Relaxed crystal structures

Li4HfTiO6 (C2/c), relaxed in r2SCAN:
{"group": "C2/c", "cell": {"a": 5.183, "b": 9.086, "c": 9.856, "beta": 101.54}, "sites": [["Li", "8f", 0.2486, 0.0629, -0.0059], ["Li", "4d", 0.25, 0.25, 0.5], ["Li", "4e", 0, 0.0862, 0.25], ["Ti", "4e", 0, 0.4175, 0.25], ["Hf", "4e", 0, 0.7504, 0.25], ["O", "8f", 0.1229, 0.2693, 0.1349], ["O", "8f", 0.1078, 0.5781, 0.1365], ["O", "8f", 0.1429, 0.9103, 0.1317]]}

Ca2HfTiO6 (P21/c), relaxed in PBE0:
{"group": "P2_1/n", "cell": {"a": 5.457, "b": 5.592, "c": 7.795, "beta": 89.79}, "sites": [["Ca", "4e", 0.9887, 0.0462, 0.2499], ["Ti", "2c", 0, 0.5, 0], ["Hf", "2b", 0.5, 0, 0], ["O", "4e", 0.0901, 0.4715, 0.2423], ["O", "4e", 0.7126, 0.3006, 0.0468], ["O", "4e", 0.197, 0.2131, 0.9517]]}

Ca2HfTiO6 (P21/m), relaxed in r2SCAN:
{"group": "P2_1/m", "cell": {"a": 5.45, "b": 7.822, "c": 5.596, "beta": 90.04}, "sites": [["Ca", "2e", 0.9891, 0.25, 0.055], ["Ca", "2e", 0.5131, 0.25, 0.5436], ["Ti", "2c", 0, 0, 0.5], ["Hf", "2b", 0.5, 0, 0], ["O", "2e", 0.0888, 0.25, 0.4739], ["O", "2e", 0.4015, 0.25, 0.9665], ["O", "4f", 0.7116, 0.0499, 0.3014], ["O", "4f", 0.1958, 0.9525, 0.2125]]}
